Relaxed structures: LaOI on GeI2

In the stack, the two sheets are strained by up to about 3% to share a cell.

The stack (Ge12I46La22O22), relaxed in r2SCAN+rVV10:
102
Lattice="12.8854 0 0 -4.0736 14.5211 0 0 0 27.4891" pbc="T T F"
I 2.156 1.197 7.006
I 6.452 1.194 7.004
I 10.748 1.198 7.006
I 0.068 4.827 7.007
I 4.361 4.824 7.007
I 8.656 4.822 7.005
I -2.028 8.449 7.004
I 2.266 8.455 7.007
I 6.561 8.454 7.006
I 0.174 12.082 7.003
I 4.467 12.087 7.006
I 8.761 12.086 7.004
Ge 4.306 0.005 8.743
Ge 6.506 3.633 8.748
Ge 10.779 3.624 8.75
Ge 0.099 7.256 8.749
Ge -1.968 10.897 8.746
Ge 2.306 10.888 8.745
Ge -4.074 14.519 8.748
Ge 4.506 14.517 8.745
Ge 2.201 3.629 8.751
Ge 4.408 7.26 8.754
Ge 8.711 7.265 8.75
Ge 6.612 10.89 8.751
I 0.052 2.436 10.508
I 4.35 2.425 10.488
I 8.651 2.441 10.486
I 2.249 6.067 10.516
I 6.541 6.063 10.501
I 10.84 6.073 10.502
I 0.148 9.71 10.482
I 4.447 9.698 10.506
I 8.733 9.691 10.481
I -1.936 13.313 10.466
I 2.366 13.339 10.465
I 6.657 13.327 10.497
I 11.25 0.832 14.293
I 7.355 2.146 14.31
I 3.477 3.48 14.311
I -0.398 4.789 14.293
I 8.603 6.11 14.294
I 4.716 7.43 14.293
I 0.839 8.74 14.316
I 9.846 10.076 14.315
I 5.95 11.388 14.294
I 2.058 12.7 14.332
I -1.819 14.044 14.331
La 4.81 0.831 16.207
La 0.925 2.151 16.204
La 9.928 3.471 16.204
La 6.042 4.791 16.203
La 2.156 6.11 16.202
La -1.727 7.431 16.205
La 7.272 8.749 16.203
La 3.39 10.07 16.206
La -0.494 11.39 16.208
La 8.505 12.71 16.205
La 4.621 14.032 16.206
O 0.309 0.171 17.4
O 6.754 0.17 17.409
O 2.868 1.491 17.407
O 9.311 1.49 17.397
O 5.427 2.81 17.398
O 11.869 2.81 17.405
O 1.54 4.131 17.4
O 7.985 4.131 17.406
O 10.542 5.45 17.397
O 4.101 5.451 17.406
O 0.215 6.769 17.407
O 6.658 6.77 17.396
O 2.774 8.091 17.398
O 9.214 8.091 17.406
O -1.111 9.41 17.398
O 5.332 9.41 17.405
O 1.447 10.729 17.41
O 7.889 10.73 17.399
O -2.438 12.051 17.407
O 4.007 12.051 17.398
O 0.122 13.371 17.4
O 6.564 13.371 17.405
La 11.254 0.83 18.601
La 7.369 2.151 18.6
La 3.484 3.471 18.596
La -0.4 4.791 18.6
La 8.6 6.11 18.6
La 4.715 7.43 18.6
La 0.831 8.751 18.6
La 9.831 10.072 18.602
La 5.948 11.391 18.601
La 2.063 12.711 18.6
La -1.821 14.032 18.6
I 4.811 0.83 20.5
I 0.926 2.15 20.501
I 9.927 3.47 20.5
I 6.042 4.79 20.5
I 2.158 6.11 20.501
I -1.727 7.431 20.5
I 7.274 8.75 20.501
I 3.39 10.071 20.5
I -0.495 11.391 20.501
I 8.506 12.711 20.5
I 4.621 14.031 20.5
